Relaxed structures: amorphous Sb19Ag5Te46Se30

A learned potential made each cell by melting and quenching, and DFT then relaxed it at 0 K.

A cell of the glass, with its volume free (5 Ag, 19 Sb, 30 Se and 46 Te atoms), relaxed in r2SCAN+rVV10:
100
Lattice="14.8128 0 0 0 14.8128 0 0 0 14.8128" pbc="T T T"
Te 1.691 13.179 0.017
Sb 7.835 11.974 0.062
Ag 7.727 1.759 0.32
Te 13.091 8.612 0.606
Sb 4.759 2.786 0.893
Sb 1.339 8.482 1.014
Se 5.296 10.342 0.997
Te 9.224 9.681 1.143
Te 4.34 7.64 1.234
Te 8.691 5.7 1.408
Se 1.61 0.519 1.57
Sb 1.162 4.556 1.681
Te 11.339 5.031 1.714
Te 13.27 11.331 1.719
Te 13.141 0.696 1.77
Sb 4.955 13.938 2.002
Se 3.653 5.075 2.229
Se 10.68 1.335 2.298
Se 7.477 13.267 2.44
Te 7.386 3.484 2.519
Te 10.811 11.18 3.013
Ag 12.735 7.072 3.051
Sb 6.386 10.435 3.329
Te 2.289 10.973 3.32
Te 0.677 6.996 3.363
Se 5.159 1.141 3.604
Se 1.341 2.887 3.781
Te 0.654 13.202 3.798
Te 5.382 7.727 3.886
Te 13.731 2.224 4.082
Ag 7.67 0.883 4.299
Se 4.412 11.949 4.493
Te 10.359 0.393 4.649
Te 11.35 4.898 4.609
Te 11.5 8.817 4.878
Te 9.38 6.757 5.232
Te 2.116 14.642 5.63
Se 4.912 4.211 5.838
Sb 3.853 9.275 6.34
Te 12.484 11.66 6.255
Te 9.518 12.098 6.438
Te 7.354 4.562 6.596
Te 6.573 13.007 6.567
Sb 0.338 9.012 6.747
Te 10.556 2.425 6.754
Se 6.295 8.532 6.917
Te 2.33 6.97 6.962
Te 7.103 0.895 7.145
Sb 4.36 2.004 7.183
Te 12.891 7.374 7.188
Te 13.154 14.118 7.418
Te 13.73 3.354 7.475
Se 1.538 3.621 7.856
Te 0.996 13.587 7.975
Se 9.971 0.582 8.306
Sb 6.155 6.44 8.55
Se 3.258 10.607 8.621
Te 10.194 5.347 8.795
Te 9.005 10.753 8.834
Sb 12.177 9.826 8.867
Se 4.111 14.058 9.063
Se 0.008 9.775 9.26
Se 8.508 7.166 9.445
Sb 5.808 12.053 9.393
Se 4.661 2.967 9.579
Te 13.245 1.71 9.691
Te 1.856 5.388 9.69
Sb 7.243 2.653 10.075
Se 8.313 12.915 10.144
Sb 3.113 8.763 10.502
Te 11.981 12.416 10.709
Se 11.515 8.356 11.044
Se 5.52 8.128 11.067
Te 0.004 12.351 11.113
Te 10.144 4.047 11.275
Sb 13.62 4.036 11.256
Sb 4.322 0.337 11.446
Se 6.949 0.424 11.442
Se 1.359 3.756 11.637
Sb 14.04 7.761 11.724
Te 8.335 10.168 12.125
Se 7.048 4.267 12.16
Te 5.046 12.416 12.412
Te 1.155 14.495 12.472
Sb 10.011 0.574 12.626
Se 12.68 0.593 12.568
Te 2.901 10.688 12.639
Ag 10.159 6.433 12.805
Sb 11.101 10.676 12.877
Ag 4.232 6.939 13.012
Te 4.685 4.17 13.091
Se 14.172 9.901 13.259
Se 13.252 2.666 13.468
Se 8.259 8.017 13.532
Te 12.789 6.139 13.723
Te 1.603 6.511 13.808
Se 9.911 2.558 14.139
Te 10.436 13.22 14.514
Se 5.631 0.377 14.568
Se 2.134 2.258 14.785

A cell of the glass, with its volume free (5 Ag, 19 Sb, 30 Se and 46 Te atoms), relaxed in r2SCAN+rVV10:
100
Lattice="14.8052 0 0 0 14.8052 0 0 0 14.8052" pbc="T T T"
Se 1.844 1.117 0.137
Se 6.411 12.537 0.136
Te 11.047 2.553 0.791
Te 4.614 7.734 0.854
Se 0.709 12.094 0.866
Sb 7.768 2.204 0.999
Te 7.216 8.782 1.012
Te 10.2 10.018 0.966
Sb 13.919 9.375 1.176
Te 4.087 12.458 1.211
Se 5.292 1.458 1.414
Te 1.36 3.209 1.513
Se 12.754 7.019 1.771
Se 1.439 8.505 1.848
Te 9.003 6.419 2.146
Te 9.043 13.377 2.185
Te 11.155 4.356 3.192
Sb 11.032 8.345 3.245
Se 14.789 0.02 3.319
Sb 6.298 10.268 3.347
Sb 3.612 4.522 3.393
Se 11.238 12.837 3.37
Se 4.421 8.496 3.529
Te 6.297 3.71 3.648
Sb 12.26 0.422 3.852
Se 7.341 14.395 3.852
Sb 1.741 9.84 4.024
Te 13.593 10.342 3.991
Se 9.626 2.719 4.43
Se 0.482 6.005 4.395
Te 7.42 6.4 4.443
Te 3.346 13.205 4.609
Te 8.314 9.233 5.025
Te 2.527 2.442 5.069
Se 13.721 2.883 5.301
Sb 0.612 13.33 5.357
Se 11.329 5.989 5.516
Te 4.601 0.692 5.689
Te 1.755 7.631 5.871
Te 7.2 12.899 5.995
Se 12.384 14.371 6.362
Sb 13.765 5.234 6.502
Se 4.215 10.033 6.482
Sb 9.297 4.412 6.59
Sb 4.2 5.492 6.713
Ag 13.028 10.972 6.78
Se 10.459 11.186 7.038
Te 6.23 3.323 7.179
Se 1.198 0.216 7.258
Te 6.034 8.272 7.286
Te 8.743 0.006 7.387
Sb 13.726 1.484 7.561
Te 1.981 3.925 7.823
Te 12.832 7.943 8.093
Te 0.525 11.074 8.215
Se 10.601 2.775 8.384
Te 8.726 7.011 8.372
Sb 4.444 11.723 8.515
Se 7.078 11.263 8.633
Sb 10.801 13.046 8.737
Ag 10.274 9.229 8.76
Se 12.134 5.623 9.02
Te 4.308 6.951 9.066
Te 3.42 1.552 9.429
Sb 0.501 8.439 9.37
Se 7.485 0.176 9.587
Te 5.599 3.204 9.908
Te 13.505 14.643 10.282
Ag 13.84 4.525 10.547
Te 1.72 5.114 10.52
Se 3.875 10.029 10.461
Te 8.421 12.557 10.61
Te 9.423 2.727 10.714
Te 13.516 11.871 10.679
Te 7.741 6.39 10.851
Te 4.463 14.06 10.862
Se 9.904 10.197 11.163
Se 13.691 8.667 11.416
Ag 11.233 0.798 11.661
Te 10.174 5.043 12.06
Te 1.959 13.859 12.158
Te 13.46 2.443 12.383
Te 5.32 11.038 12.402
Sb 1.878 2.631 12.539
Ag 2.609 6.949 12.495
Sb 8.216 8.793 12.482
Se 4.562 2.72 12.73
Se 5.092 6.626 13.101
Te 0.674 8.65 13.269
Te 12.263 11.96 13.331
Te 9.999 13.766 13.273
Se 7.78 0.954 13.377
Te 2.762 11.442 13.749
Sb 5.332 0.119 13.962
Te 10.473 7.812 14.027
Te 12.463 4.398 14.091
Se 1.494 4.747 14.238
Te 14.132 13.81 14.383
Se 7.405 4.431 14.494
Sb 4.828 4.51 14.658

A cell of the glass, with its volume free (5 Ag, 19 Sb, 30 Se and 46 Te atoms), relaxed in r2SCAN+rVV10:
100
Lattice="14.7751 0 0 0 14.7751 0 0 0 14.7751" pbc="T T T"
Sb 4.495 0.892 0.298
Se 1.627 8.295 0.496
Te 12.823 4.366 0.753
Te 1.586 1.905 0.85
Te 10.762 0.88 1.141
Sb 9.987 5.036 1.156
Se 13.536 14.23 1.182
Se 4.197 5.461 1.443
Se 13.527 10.2 1.8
Se 10.597 7.903 1.933
Sb 14.442 7.767 2.214
Te 5.252 8.831 2.313
Te 3.992 13.721 2.336
Te 6.758 6.372 2.529
Te 6.473 2.418 2.596
Te 7.277 10.871 2.599
Se 0.992 4.656 2.918
Te 10.17 12.334 3
Te 0.319 13.388 3.046
Se 12.709 2.684 3.222
Sb 6.711 14.288 3.196
Sb 3.296 5.317 3.824
Te 2.376 10.497 3.765
Te 9.882 0.249 3.946
Te 9.037 7.304 3.946
Ag 2.444 0.466 4.108
Se 0.833 8.54 4.419
Te 4.415 2.682 4.463
Te 10.275 3.65 4.601
Se 12.729 6.482 4.609
Se 13.541 12.964 5.005
Te 14.104 4.123 5.051
Ag 8.202 9.613 5.135
Sb 4.263 8.855 5.207
Ag 12.599 0.559 5.345
Se 10.16 11.354 5.36
Se 0.644 1.598 5.709
Se 6.203 14.38 5.822
Se 5.964 10.502 6.07
Se 8.646 4.876 6.422
Te 3.604 13.542 6.39
Sb 7.168 2.653 6.533
Te 11.833 2.81 6.776
Sb 11.524 7.472 6.765
Te 0.996 11.812 6.81
Te 9.027 13.824 6.78
Te 1.307 6.2 6.882
Sb 2.575 2.632 7.092
Se 13.138 9.499 7.124
Te 6.406 7.874 7.677
Te 2.484 9.635 7.918
Se 11.529 13.64 7.91
Se 5.46 3.868 8.157
Se 8.617 1.258 8.259
Se 9.054 10.853 8.376
Te 3.216 0.333 8.62
Ag 9.946 4.343 8.625
Sb 14.615 8.014 8.665
Se 12.534 6.178 8.759
Te 1.26 4.307 8.962
Te 14.63 12.845 9.237
Te 5.374 11.906 9.294
Te 9.191 8.455 9.363
Te 12.396 1.111 9.475
Te 6.82 5.68 9.485
Sb 11.034 11.819 9.793
Sb 4.756 9.237 10.027
Se 0.052 10.768 10.707
Te 7.175 2.041 10.901
Sb 3.661 6.058 10.9
Se 10.65 4.296 11.097
Se 1.1 2.061 11.229
Te 13.413 3.311 11.168
Te 11.352 8.283 11.201
Se 1.276 6.942 11.514
Te 6.59 12.851 11.577
Te 9.441 13.356 11.574
Te 7.08 8.171 11.66
Sb 9.862 1.938 11.817
Sb 2.247 11.987 11.795
Te 12.643 14.021 11.878
Te 3.745 3.374 11.999
Se 3.682 9.972 12.395
Te 6.419 4.165 12.573
Se 3.599 14.568 12.837
Se 10.532 9.813 13.126
Sb 1.052 0.376 13.321
Te 4.981 7.031 13.254
Te 12.691 1.896 13.577
Te 13.053 6.499 13.615
Se 9.464 6.131 13.657
Sb 1.052 6.118 13.936
Sb 14.361 10.31 14.146
Se 1.556 12.01 14.364
Te 12.309 12.461 14.373
Ag 2.866 4.021 14.508
Te 6.784 11.461 14.563
Te 8.855 2.554 14.688
Sb 8.889 8.451 14.687
Te 7.168 14.173 14.707

A cell of the glass, with its volume free (5 Ag, 19 Sb, 30 Se and 46 Te atoms), relaxed in r2SCAN+rVV10:
100
Lattice="14.7914 0 0 0 14.7914 0 0 0 14.7914" pbc="T T T"
Se 6.082 7.125 0.038
Sb 3.882 13.19 0.011
Ag 5.175 9.934 0.202
Se 8.488 3.823 0.362
Sb 7.883 12.296 0.449
Se 11.147 14.079 0.492
Se 12.193 8.197 0.646
Se 2.642 0.57 0.73
Se 9.805 10.515 0.836
Sb 3.711 7.171 1.256
Se 3.022 4.633 1.458
Te 2.746 10.897 1.497
Te 13.838 2.138 1.587
Se 9.068 14.34 1.673
Te 8.002 7.032 1.835
Se 5.732 14.108 1.828
Te 13.533 10.1 1.856
Sb 12.79 5.977 2.206
Se 6.821 10.582 2.24
Te 0.189 12.926 2.759
Te 0.379 7.449 2.859
Se 6.227 3.11 2.999
Te 12.768 14.408 3.428
Se 10.79 7.105 3.503
Sb 5.185 12.237 3.572
Te 10.158 2.922 3.723
Te 6.524 5.612 3.684
Te 1.945 5.246 3.757
Te 1.57 2.192 4.221
Se 12.546 10.215 4.215
Te 2.328 14.114 4.31
Te 7.784 1.509 4.351
Te 10.957 12.368 4.515
Se 13.023 4.424 4.706
Te 5.033 8.954 4.714
Se 4.873 0.385 5.141
Sb 10.749 5.345 5.399
Sb 1.835 11.289 5.558
Te 7.209 12.587 5.56
Sb 11.712 1.646 5.835
Sb 7.63 9.786 5.842
Se 4.711 3.841 6.077
Se 9.906 14.574 6.104
Se 1.332 2.763 6.683
Sb 7.256 3.86 6.668
Te 0.185 6.196 6.83
Se 14.402 12.117 6.773
Te 10.622 10.748 6.92
Te 4.232 7.536 6.984
Te 12.762 7.938 7.014
Te 7.464 6.65 7.331
Te 1.642 8.607 7.26
Te 4.424 0.231 7.625
Ag 5.319 12.308 7.579
Se 2.938 11.346 7.905
Te 10.312 2.756 8.103
Te 14.114 1.163 8.425
Sb 3.692 3.31 8.379
Te 1.033 13.648 8.364
Te 6.654 9.944 8.539
Ag 13.996 10.027 8.578
Se 6.727 0.585 8.662
Sb 11.441 13.022 8.762
Te 12.334 4.349 9.178
Te 6.671 3.158 9.372
Te 11.522 6.906 9.5
Sb 9.177 10.234 9.773
Te 3.816 6.006 9.936
Se 9.079 12.849 9.938
Te 6.747 6.316 9.987
Se 12.431 11.218 10.368
Te 0.606 6.234 10.563
Te 12.458 0.475 10.669
Te 0.885 9.003 10.698
Te 1.102 2.738 10.87
Sb 4.991 12.487 11.007
Sb 14.506 13.263 11.33
Se 1.847 0.312 11.434
Se 9.719 3.046 11.691
Te 8.254 0.965 12.207
Te 5.315 9.886 12.169
Te 2.457 11.968 12.218
Te 8.151 9.711 12.414
Se 5.713 3.29 12.546
Sb 8.264 4.923 12.822
Ag 4.159 5.328 12.787
Se 5.939 13.957 12.842
Te 12.702 4.441 12.928
Te 10.178 13.407 12.896
Te 10.803 6.463 12.962
Te 14.035 8.918 13.03
Se 1.956 3.714 13.16
Te 11.063 10.69 13.371
Sb 0.544 6.105 13.483
Se 2.942 7.517 13.586
Se 14.145 13.276 13.993
Sb 0.472 0.909 14.11
Te 11.838 2.117 14.433
Ag 0.802 10.757 14.357
Sb 6.797 2.009 14.526

A cell of the glass, with its volume free (5 Ag, 19 Sb, 30 Se and 46 Te atoms), relaxed in r2SCAN+rVV10:
100
Lattice="14.8391 0 0 0 14.8391 0 0 0 14.8391" pbc="T T T"
Se 6.641 3.233 0.067
Se 2.637 7.811 0.421
Te 0.981 5.622 0.514
Te 9.664 9.56 0.586
Te 13.948 3.113 0.698
Te 11.545 4.633 0.929
Sb 1.201 11.699 1.264
Te 5.98 6.827 1.544
Te 8.779 7.076 1.546
Sb 6.173 0.322 1.705
Te 13.619 8.478 1.688
Se 0.758 14.225 1.789
Se 3.766 11.778 1.92
Te 11.597 12.863 1.867
Te 8.9 1.224 2.012
Sb 7.981 3.907 2.27
Se 7.594 10.552 2.798
Te 2.721 3.334 2.926
Sb 12.027 10.279 3.129
Te 11.914 6.085 3.236
Se 8.439 12.697 3.334
Te 3.574 9.734 3.447
Te 14.556 2.544 3.489
Se 6.43 13.812 3.942
Te 11.823 1.756 4.109
Se 14.356 11.111 4.171
Te 1.287 6.976 4.288
Te 6.124 3.533 4.371
Te 3.814 1.238 4.594
Ag 14.122 5.052 4.612
Sb 13.566 13.589 4.567
Se 6.62 7.54 4.714
Se 2.426 13.897 4.697
Te 10.493 4.173 4.975
Sb 7.452 9.937 5.378
Te 2.73 4.88 5.512
Te 4.663 10.765 5.779
Sb 9.871 14.598 5.879
Te 9.413 7.078 6.051
Te 7.997 2.394 6.221
Te 12.638 9.185 6.206
Se 11.785 12.751 6.321
Se 0.77 13.834 6.387
Sb 4.931 7.657 6.754
Sb 0.204 2.014 6.851
Sb 0.187 7.758 6.918
Se 7.964 12.934 7.01
Se 13.758 4.389 7.232
Se 6.158 5.324 7.473
Te 1.355 10.246 7.468
Se 11.504 7.331 7.617
Se 10.04 1.094 8.076
Se 2.402 6.238 8.114
Se 2.384 2.426 8.295
Te 4.245 14.673 8.298
Se 6.616 8.872 8.377
Sb 7.18 0.768 8.536
Sb 8.078 6.685 8.571
Te 9.181 11.561 8.8
Te 13.438 1.188 8.998
Te 5.301 12.181 9.003
Sb 0.468 4.835 9.304
Se 2.739 9.23 9.397
Sb 11.869 12.844 9.399
Se 10.897 4.355 9.527
Te 14.82 13.712 9.735
Te 4.583 4.823 9.768
Se 12.529 10.411 10.043
Te 14.019 7.159 10.285
Te 6.67 2.976 10.487
Te 3.136 11.467 10.577
Sb 1.689 1.95 10.82
Sb 9.581 2.678 11.026
Te 8.144 13.565 11.028
Te 3.891 0.318 11.376
Te 9.724 8.802 11.412
Se 2.726 4.251 11.663
Sb 11.534 5.662 11.702
Te 14.442 11.156 11.705
Se 5.602 8.888 11.991
Te 10.742 13.338 12.225
Te 7.546 7.257 12.257
Te 13.638 3.86 12.459
Te 11.847 1.078 12.625
Ag 0.209 6.205 12.745
Se 7.494 0.405 13.043
Se 9.509 4.338 13.016
Te 1.512 8.542 13.091
Se 5.408 12.447 13.444
Se 11.153 8.491 13.564
Se 1.854 12.309 13.587
Ag 13.832 9.517 13.984
Sb 0.545 14.541 14.028
Te 3.154 0.985 14.154
Ag 9.655 1.7 14.248
Te 5.224 5.278 14.226
Te 5.1 10.062 14.245
Te 12.972 12.226 14.305
Ag 2.675 3.684 14.372
Sb 7.481 13.259 14.748

A cell of the glass, with its volume free (5 Ag, 19 Sb, 30 Se and 46 Te atoms), relaxed in r2SCAN+rVV10:
100
Lattice="14.7257 0 0 0 14.7257 0 0 0 14.7257" pbc="T T T"
Sb 1.029 3.467 0.071
Se 13.151 4.74 0.299
Te 3.432 7.819 0.502
Se 5.218 11.677 0.55
Se 11.334 8.315 1.415
Ag 10.366 10.792 1.442
Sb 1.843 12.874 1.363
Se 9.378 13.243 1.418
Te 6.881 0.272 1.551
Te 4.345 1.611 1.763
Se 12.963 11.517 1.782
Se 0.2 0.058 1.934
Te 4.243 5.539 1.915
Te 10.189 3.236 2.165
Sb 7.3 3.772 2.297
Te 0.812 7.888 2.419
Se 7.804 6.307 2.579
Te 8.192 9.624 2.915
Te 1.104 4.618 3.032
Sb 4.492 10.776 2.968
Sb 12.668 13.794 2.979
Sb 10.327 6.124 3.322
Se 3.473 13.132 3.386
Te 0.454 10.527 3.598
Se 13.554 4.222 4.048
Te 6.886 11.692 4.241
Te 1.582 1.47 4.425
Te 4.637 6.962 4.481
Se 6.748 3.121 4.738
Sb 8.93 0.524 4.907
Te 13.103 7.456 4.899
Sb 11.489 9.851 4.902
Se 10.076 12.819 4.931
Se 9.312 8.411 5.021
Te 13.66 1.676 5.149
Ag 4.341 4.328 5.227
Sb 1.927 7.213 5.194
Se 10.223 4.389 5.438
Te 14.054 13.262 5.448
Te 2.271 10.011 5.819
Sb 7.915 5.197 6.344
Te 4.69 0.954 6.433
Se 2.551 2.814 6.398
Se 7.119 14.304 6.495
Se 10.682 1.217 6.719
Sb 11.457 13.421 7.093
Te 12.228 6.237 7.21
Se 6.188 8.885 7.27
Te 14.064 10.173 7.378
Te 3.316 13.475 7.359
Se 11.403 10.299 7.461
Te 7.694 10.969 7.608
Se 7.742 3.314 8.148
Te 4.763 5.001 8.182
Se 9.316 6.943 8.235
Te 2.251 6.284 8.317
Te 13.118 3.171 8.51
Ag 5.506 12.331 8.52
Se 0.346 14.538 8.816
Te 13.944 7.802 8.926
Te 3.44 8.817 9.284
Te 7.112 7.662 9.459
Sb 9.689 4.398 9.679
Te 9.583 13.086 9.692
Te 7.133 14.432 9.731
Te 12.821 0.664 9.84
Sb 0.544 12.065 9.804
Te 8.743 10.241 10.129
Ag 3.454 13.366 10.22
Te 1.703 2.646 10.484
Te 13.81 4.953 10.548
Sb 5.637 4.036 10.727
Se 4.582 10.932 10.693
Se 12.894 11.833 10.761
Te 3.987 1.254 10.965
Te 9.828 1.813 11.116
Se 1.533 8.876 11.133
Se 11.586 5.747 11.561
Te 8.023 5.651 11.665
Se 3.886 5.511 12.024
Ag 6.927 11.065 11.995
Te 11.325 8.64 12.218
Se 1.652 12.878 12.224
Te 14.716 1.652 12.442
Te 6.379 13.852 12.352
Sb 2.67 10.491 12.805
Sb 11.755 3.186 13.063
Te 5.513 7.832 13.311
Se 10.85 10.977 13.332
Sb 13.322 11.982 13.427
Sb 7.768 1.389 13.721
Se 0.236 5.733 13.839
Sb 9.848 14.106 13.751
Te 14.705 9.589 13.901
Te 4.031 3.798 14.084
Te 9.93 7.391 14.259
Te 3.087 0.217 14.469
Se 9.468 3.769 14.454
Te 6.997 9.997 14.531
Te 12.137 0.811 14.607
